Relaxed surfaces of Ba4Mn6BiSbAs6 (Immm)

Miller indices refer to the conventional cell with roughly a = 4.3 Å, b = 4.3 Å, c = 50.0 Å. A slab's termination, or an adsorbate's site, needn't be the most stable one. Unless it was free, the lattice is the bulk crystal's, which may come from another functional.

A (001) slab (12 As, 8 Ba, 2 Bi, 12 Mn and 2 Sb atoms, net moment 0.5 μB), relaxed in r2SCAN with the first 29 atoms held:
36
Lattice="4.2783 0 0 0 4.2901 0 0 0 63.4325" pbc="T T F"
As 2.139 2.145 12.479
Ba 0 0 14.361
As 2.139 2.145 16.226
Mn 2.139 0 17.648
Mn 0 2.145 17.652
As 0 0 19.074
Ba 2.139 2.145 20.939
As 0 0 22.821
Mn 2.139 0 24.249
Mn 0 2.145 24.245
As 2.139 2.145 25.692
Ba 0 0 27.4
Sb 2.139 0 30.277
Bi 0 2.145 30.277
Ba 0 0 33.155
As 2.139 2.145 34.863
Mn 2.139 0 36.306
Mn 0 2.145 36.31
As 0 0 37.734
Ba 2.139 2.145 39.616
As 0 0 41.481
Mn 2.139 0 42.907
Mn 0 2.145 42.903
As 2.139 2.145 44.329
Ba 0 0 46.194
As 2.139 2.145 48.076
Mn 2.139 0 49.5
Mn 0 2.145 49.504
As 0 0 50.947
Ba 2.139 2.145 8.174
As 0 0 9.585
Mn 2.139 0 11.089
Mn 0 2.145 11.073
Ba 2.139 2.145 52.651
Sb 0 2.145 55.331
Bi 2.139 0 56.159

A (001) slab (24 As, 16 Ba, 4 Bi, 24 Mn and 4 Sb atoms, net moment 0.6 μB), relaxed in r2SCAN:
72
Lattice="4.2901 0 0 0 8.5567 0 0 0 66.3101" pbc="T T F"
Bi 2.145 4.525 7.766
Sb 0 6.445 8.13
Ba 0 4.294 10.866
Ba 0 8.518 10.918
As 2.145 2.102 12.44
As 2.145 6.439 12.496
Mn 0 2.121 13.911
Mn 2.145 4.261 13.922
Mn 2.145 0.004 13.963
Mn 0 6.418 13.963
As 0 4.257 15.331
As 0 0.004 15.364
Ba 2.145 2.133 17.263
Ba 2.145 6.409 17.27
As 0 4.272 19.091
As 0 8.547 19.096
Mn 0 2.132 20.524
Mn 2.145 4.271 20.52
Mn 0 6.409 20.527
Mn 2.145 8.548 20.522
As 2.145 2.132 21.945
As 2.145 6.409 21.947
Ba 0 4.271 23.816
Ba 0 8.549 23.815
As 2.145 2.132 25.695
As 2.145 6.41 25.696
Mn 0 2.132 27.119
Mn 2.145 4.271 27.123
Mn 0 6.41 27.119
Mn 2.145 8.549 27.123
As 0 4.271 28.568
As 0 8.55 28.568
Ba 2.145 2.132 30.268
Ba 2.145 6.41 30.268
Bi 0 2.132 33.155
Sb 2.145 4.271 33.155
Bi 0 6.41 33.155
Sb 2.145 8.55 33.155
Ba 2.145 2.132 36.042
Ba 2.145 6.41 36.042
As 0 4.271 37.742
As 0 8.55 37.742
Mn 0 2.132 39.191
Mn 2.145 4.271 39.187
Mn 0 6.41 39.191
Mn 2.145 8.549 39.187
As 2.145 2.132 40.615
As 2.145 6.41 40.615
Ba 0 4.271 42.495
Ba 0 8.549 42.494
As 2.145 2.13 44.363
As 2.145 6.41 44.365
Mn 0 2.131 45.783
Mn 2.145 4.27 45.788
Mn 0 6.41 45.786
Mn 2.145 8.549 45.79
As 0 4.269 47.214
As 0 8.55 47.219
Ba 2.145 2.131 49.04
Ba 2.145 6.411 49.047
As 0 4.282 50.946
As 0 8.535 50.98
Mn 0 2.139 52.347
Mn 2.145 4.282 52.347
Mn 0 6.399 52.399
Mn 2.145 8.539 52.388
As 2.145 2.161 53.814
As 2.145 6.38 53.87
Ba 0 0.016 55.444
Ba 0 4.24 55.392
Sb 0 2.166 58.18
Bi 2.145 0.247 58.544
